Relaxed structures from a DFT study of one Cu atom on free-standing pristine monolayer 1T-PtS2

They can include metastable forms and reference structures, such as a clean host or a free molecule. Learned potentials proposed many of the starting structures, and made any amorphous part.

A slab (CuPt16S32, net moment 1 μB), relaxed in r2SCAN+rVV10:
49
Lattice="14.0943 0 0 -7.0471 12.206 0 0 0 16" pbc="T T F"
S 7.926 2.544 6.136
S 7.927 8.601 6.126
S -4.367 11.721 6.127
S 6.125 11.722 6.126
S 0.879 2.533 6.194
S 4.399 2.553 6.155
S 11.453 2.554 6.156
S -0.876 5.6 6.184
S 2.633 5.599 6.183
S 6.154 5.593 6.154
S 9.698 5.594 6.156
S 0.879 8.639 6.183
S -2.655 8.653 6.194
S 4.412 8.653 6.192
S -0.876 11.691 6.155
S 2.634 11.691 6.155
Pt 7.926 10.681 7.266
Pt 2.666 1.526 7.425
Pt 6.16 1.525 7.394
Pt 9.692 1.524 7.394
Pt 13.186 1.526 7.426
Pt 0.879 4.575 7.436
Pt 4.404 4.577 7.412
Pt 7.926 4.583 7.394
Pt 11.448 4.578 7.413
Pt -0.885 7.632 7.435
Pt 2.643 7.631 7.434
Pt 6.177 7.608 7.424
Pt 9.675 7.608 7.426
Pt -2.632 10.704 7.425
Pt 0.879 10.683 7.412
Pt 4.39 10.704 7.424
S 7.926 0.52 8.641
S 6.173 3.556 8.641
S 9.679 3.556 8.641
S 0.879 0.452 8.677
S 4.419 0.519 8.673
S 11.433 0.519 8.673
S -0.894 3.561 8.678
S 2.652 3.561 8.677
S -2.65 6.603 8.678
S 0.879 6.613 8.681
S 4.408 6.603 8.676
S 7.925 6.594 8.673
S -4.456 9.693 8.677
S -0.877 9.674 8.677
S 2.635 9.674 8.676
S 6.213 9.692 8.676
Cu 7.924 10.68 9.874

A slab (CuPt16S32, net moment 1 μB), relaxed in r2SCAN+rVV10:
49
Lattice="14.0943 0 0 -7.0471 12.206 0 0 0 16" pbc="T T F"
S 4.432 2.561 6.139
S 7.896 2.562 6.139
S 6.164 5.562 6.139
S 0.87 2.535 6.19
S 11.46 2.535 6.189
S -0.883 5.596 6.176
S 2.636 5.598 6.169
S 9.693 5.598 6.17
S -2.645 8.647 6.177
S 0.878 8.647 6.176
S 4.406 8.66 6.189
S 7.923 8.66 6.19
S -4.419 11.695 6.19
S -0.883 11.693 6.17
S 2.653 11.695 6.189
S 6.165 11.699 6.191
Pt -0.883 1.533 7.443
Pt 2.655 1.535 7.424
Pt 6.164 1.532 7.403
Pt 9.673 1.535 7.423
Pt 0.881 4.579 7.424
Pt 4.407 4.576 7.402
Pt 7.922 4.576 7.403
Pt 11.448 4.579 7.424
Pt -0.883 7.63 7.425
Pt 2.641 7.628 7.423
Pt 6.164 7.613 7.423
Pt 9.688 7.628 7.426
Pt -6.163 10.678 7.443
Pt -2.643 10.683 7.425
Pt 0.877 10.682 7.424
Pt 4.397 10.678 7.442
S 4.414 0.518 8.664
S 7.914 0.518 8.663
S -0.883 3.569 8.68
S 2.654 3.568 8.663
S 6.164 3.561 8.652
S 9.675 3.567 8.663
S -2.646 6.611 8.672
S 0.881 6.612 8.671
S 4.403 6.598 8.663
S 7.925 6.598 8.664
S -4.4 9.66 8.681
S -0.883 9.666 8.671
S 2.634 9.66 8.679
S 0.839 0.486 8.752
S 11.49 0.486 8.751
S 6.163 9.711 8.751
Cu 6.166 11.699 9.861

A slab (CuPt16S32, net moment 1 μB), relaxed in r2SCAN+rVV10:
49
Lattice="14.0943 0 0 -7.0471 12.206 0 0 0 16" pbc="T T F"
S 7.92 2.582 6.139
S 11.384 2.582 6.139
S 9.652 5.582 6.139
S 0.853 2.556 6.191
S 4.356 2.555 6.191
S -0.914 5.619 6.17
S 2.605 5.616 6.177
S 6.124 5.619 6.17
S -2.683 8.681 6.19
S 0.843 8.668 6.177
S 4.366 8.668 6.177
S 7.893 8.682 6.191
S -4.443 11.719 6.194
S -0.932 11.715 6.19
S 2.605 11.714 6.17
S 6.142 11.715 6.191
Pt 2.605 1.554 7.445
Pt 6.143 1.556 7.423
Pt 9.652 1.552 7.403
Pt 13.161 1.556 7.423
Pt 0.841 4.6 7.425
Pt 4.368 4.6 7.425
Pt 7.894 4.597 7.403
Pt 11.41 4.597 7.403
Pt -0.919 7.649 7.425
Pt 6.128 7.649 7.425
Pt 9.652 7.634 7.423
Pt 2.605 7.651 7.425
Pt -2.675 10.699 7.445
Pt 0.845 10.703 7.425
Pt 4.365 10.703 7.425
Pt 7.884 10.699 7.445
S 7.902 0.539 8.664
S 11.402 0.538 8.664
S -0.932 3.588 8.664
S 2.605 3.591 8.681
S 6.142 3.589 8.664
S 9.652 3.582 8.652
S -2.682 6.619 8.663
S 0.841 6.632 8.672
S 4.369 6.632 8.671
S 7.891 6.619 8.664
S -0.911 9.681 8.681
S 2.605 9.687 8.672
S 6.121 9.681 8.681
S 0.883 0.507 8.754
S 4.327 0.507 8.753
S -4.442 9.731 8.753
Cu -4.443 11.72 9.861

A slab (CuPt16S32, net moment 1 μB), relaxed in r2SCAN+rVV10:
49
Lattice="14.0943 0 0 -7.0471 12.206 0 0 0 16" pbc="T T F"
S 7.926 8.396 6.224
S 4.364 2.499 6.446
S 7.926 2.503 6.406
S 11.487 2.499 6.446
S 6.158 5.55 6.384
S -0.874 5.578 6.439
S 2.631 5.579 6.439
S 9.694 5.551 6.385
S -2.653 8.638 6.398
S 0.878 8.636 6.418
S 4.41 8.639 6.397
S -0.896 11.677 6.426
S 2.652 11.677 6.426
S -4.394 11.773 6.397
S 6.151 11.773 6.397
S 0.878 2.537 6.525
Pt 7.925 10.585 7.331
Pt 7.926 4.538 7.637
Pt 6.178 7.575 7.615
Pt 9.674 7.575 7.616
Pt 6.159 1.503 7.669
Pt 9.692 1.503 7.67
Pt 0.879 4.586 7.722
Pt 4.402 4.56 7.666
Pt 11.45 4.56 7.667
Pt -0.89 7.627 7.664
Pt 2.647 7.627 7.664
Pt -2.658 10.687 7.652
Pt 0.878 10.67 7.662
Pt 4.416 10.687 7.652
Pt -0.877 1.536 7.772
Pt 2.634 1.537 7.772
S -4.488 9.669 8.813
S 6.247 9.67 8.81
S 4.412 0.482 8.947
S 7.926 0.495 8.914
S 11.439 0.482 8.947
S 6.168 3.541 8.904
S 9.683 3.541 8.905
S -2.656 6.606 8.907
S 0.879 6.638 8.929
S 4.414 6.606 8.906
S 7.925 6.57 8.872
S -0.896 9.658 8.908
S 2.653 9.658 8.907
S -0.905 3.604 8.982
S 2.663 3.605 8.982
S 0.879 0.949 9.333
Cu -6.157 11.045 9.776

A slab (CuPt16S32, net moment 1 μB), relaxed in r2SCAN+rVV10:
49
Lattice="14.0943 0 0 -7.0471 12.206 0 0 0 16" pbc="T T F"
Cu 0.879 0.472 6.139
S 0.879 2.459 7.242
S -4.446 11.679 7.243
S 6.203 11.679 7.242
S 4.411 2.507 7.317
S 7.926 2.5 7.327
S 11.442 2.508 7.317
S -0.882 5.569 7.336
S 2.639 5.569 7.336
S 6.162 5.555 7.327
S 9.689 5.554 7.327
S -2.631 8.599 7.336
S 0.879 8.606 7.348
S 4.388 8.599 7.335
S 7.926 8.596 7.316
S -0.871 11.648 7.335
S 2.629 11.648 7.334
Pt 2.647 1.489 8.551
Pt 6.166 1.484 8.573
Pt 9.686 1.484 8.573
Pt 13.206 1.489 8.551
Pt 4.403 4.539 8.574
Pt 7.926 4.537 8.573
Pt 11.449 4.539 8.574
Pt 0.879 4.554 8.576
Pt -0.879 7.591 8.597
Pt 2.637 7.591 8.597
Pt 6.162 7.587 8.573
Pt 9.69 7.587 8.573
Pt -2.63 10.631 8.576
Pt 0.879 10.636 8.596
Pt 4.388 10.631 8.575
Pt 7.926 10.633 8.551
S 0.879 0.468 9.801
S 4.388 0.473 9.807
S 7.926 0.474 9.828
S 11.464 0.473 9.806
S -0.88 3.505 9.808
S 2.638 3.506 9.808
S 6.165 3.519 9.822
S 9.687 3.519 9.821
S -2.65 6.568 9.829
S 4.408 6.569 9.829
S 7.926 6.571 9.821
S -4.418 9.632 9.808
S 6.175 9.632 9.807
S 0.879 6.605 9.861
S -0.854 9.606 9.86
S 2.611 9.606 9.86

A slab (CuPt16S32, net moment 1 μB), relaxed in r2SCAN+rVV10:
49
Lattice="14.0943 0 0 -7.0471 12.206 0 0 0 16" pbc="T T F"
Cu 7.605 10.863 6.225
S 5.778 11.922 6.663
S 11.419 2.588 7.016
S 2.587 11.704 7.015
S 0.903 2.541 7.051
S 4.396 2.533 7.09
S 7.899 2.56 7.068
S -0.868 5.592 7.093
S 2.649 5.591 7.084
S 6.171 5.607 7.09
S 9.695 5.605 7.091
S -2.612 8.628 7.126
S 0.89 8.636 7.093
S 4.417 8.627 7.051
S -0.888 11.688 7.091
S 7.958 8.722 7.185
S -4.455 11.634 7.185
Pt 13.195 1.529 8.225
Pt 4.393 10.695 8.225
Pt 2.624 1.52 8.346
Pt 6.159 1.522 8.333
Pt 9.676 1.534 8.275
Pt -2.634 4.571 8.331
Pt 0.893 4.565 8.328
Pt 4.408 4.575 8.335
Pt 7.928 4.585 8.333
Pt 2.66 7.625 8.328
Pt 6.161 7.648 8.346
Pt 0.891 10.675 8.331
Pt -4.356 7.618 8.383
Pt -0.852 7.612 8.36
Pt -2.609 10.644 8.383
Pt -6.087 10.635 8.668
S 11.45 0.509 9.472
S 4.402 0.501 9.6
S 7.941 0.512 9.558
S 0.816 0.56 9.6
S -0.867 3.508 9.552
S 2.649 3.543 9.572
S 9.693 3.547 9.558
S 6.169 3.558 9.579
S -2.613 6.587 9.614
S 0.91 6.595 9.591
S 4.423 6.616 9.572
S 7.933 6.618 9.6
S -0.845 9.65 9.613
S 2.694 9.677 9.551
S 6.089 9.694 9.6
S -4.192 9.541 9.775
